Relaxed structures: I41/a CaWO4(001) on I-42m Ag2ZnSnS4(001)

1 cell of CaWO4(001) on 1 of Ag2ZnSnS4(001), with [010] along [100]; the film is strained by +4.4% and +4.4% in the plane and −3.4% along its normal. The learned potential PET-MAD placed the film on the substrate, for up to three pairs of terminations. DFT then relaxed up to 6 Å on each side of the interface, with the rest of the substrate held and the rest of the film rigid, and the same atoms of each slab alone.

The interface (8 Ag, 7 Ca, 28 O, 16 S, 4 Sn, 7 W and 4 Zn atoms), relaxed in r2SCAN+rVV10:
74
Lattice="5.4507 0 0 0 5.4507 0 0 0 56" pbc="T T F"
Ag 2.716 0.005 6.978
S 1.13 1.625 7.389
S 4.308 3.839 7.385
Sn 5.448 0.004 8.835
Zn 2.724 2.728 8.776
S 4.025 1.396 10.224
S 1.421 4.066 10.224
Ag 2.725 0 11.865
Ag 0 2.725 11.865
S 1.328 1.328 13.505
S 4.122 4.122 13.505
Zn 0 0 14.903
Sn 2.725 2.725 14.903
S 4.122 1.328 16.302
S 1.328 4.122 16.302
Ag 2.725 0 17.941
Ag 0 2.725 17.941
S 1.397 1.397 19.581
S 4.054 4.054 19.581
Sn 0 0 20.979
Zn 2.725 2.725 20.979
S 4.054 1.397 22.378
S 1.397 4.054 22.378
Ag 2.725 0 24.017
Ag 0 2.725 24.017
S 1.281 1.318 25.665
S 4.173 4.135 25.665
Sn 2.727 2.727 27.004
Zn 0.002 0.002 27.175
S 3.81 1.14 28.493
S 1.646 4.315 28.493
Ag 0.001 2.729 29.003
O 0.888 1.167 30.785
O 4.578 4.299 30.785
Ca 2.734 2.736 31.71
W 0.007 0.009 31.781
O 4.134 0.932 32.64
O 1.333 4.54 32.642
O 1.27 1.881 33.44
O 4.201 3.595 33.439
Ca 2.734 0.013 34.386
W 0.011 2.739 34.401
O 4.654 1.471 35.379
O 0.818 4.005 35.382
O 1.905 1.49 36.144
O 3.565 3.987 36.142
Ca 0.013 0.016 37.134
W 2.735 2.74 37.133
O 3.991 1.916 38.119
O 1.489 3.577 38.124
O 1.491 0.851 38.862
O 3.99 4.642 38.866
W 2.735 0.015 39.854
Ca 0.015 2.743 39.853
O 3.564 1.264 40.844
O 1.906 4.213 40.842
O 0.84 1.262 41.581
O 4.631 4.215 41.583
W 0.01 0.015 42.573
Ca 2.738 2.741 42.574
O 4.215 0.852 43.563
O 1.266 4.641 43.558
O 1.292 1.941 44.337
O 4.185 3.549 44.339
W 0.011 2.74 45.303
Ca 2.738 0.021 45.354
O 4.615 1.474 46.259
O 0.855 4.011 46.254
O 1.819 1.412 47.12
O 3.645 4.082 47.128
Ca 0.008 0.016 47.927
W 2.726 2.749 47.998
O 3.887 1.867 48.981
O 1.554 3.63 48.972

The strained slab of I41/a CaWO4(001) alone (7 Ca, 28 O and 7 W atoms), relaxed in r2SCAN+rVV10:
42
Lattice="5.4507 0 0 0 5.4507 0 0 0 32" pbc="T T F"
O 0.881 1.163 6.909
O 4.584 4.314 6.914
W 0.009 0.015 7.909
Ca 2.741 2.746 7.967
O 4.133 0.941 8.784
O 1.34 4.544 8.784
O 1.276 1.883 9.616
O 4.203 3.606 9.618
Ca 2.738 0.018 10.543
W 0.015 2.744 10.572
O 4.658 1.476 11.546
O 0.824 4.01 11.548
O 1.911 1.494 12.314
O 3.571 3.992 12.312
Ca 0.018 0.021 13.304
W 2.741 2.744 13.304
O 3.997 1.921 14.289
O 1.495 3.582 14.294
O 1.497 0.856 15.032
O 3.995 4.647 15.036
W 2.741 0.019 16.024
Ca 0.02 2.748 16.023
O 3.57 1.269 17.014
O 1.912 4.217 17.012
O 0.845 1.266 17.752
O 4.636 4.219 17.754
W 0.016 0.019 18.743
Ca 2.744 2.746 18.744
O 4.22 0.856 19.734
O 1.272 4.646 19.729
O 1.297 1.945 20.508
O 4.191 3.554 20.51
Ca 2.744 0.025 21.524
W 0.017 2.745 21.474
O 4.621 1.478 22.429
O 0.861 4.016 22.424
O 1.824 1.417 23.29
O 3.651 4.086 23.299
Ca 0.014 0.02 24.097
W 2.731 2.753 24.168
O 1.56 3.634 25.143
O 3.892 1.872 25.151
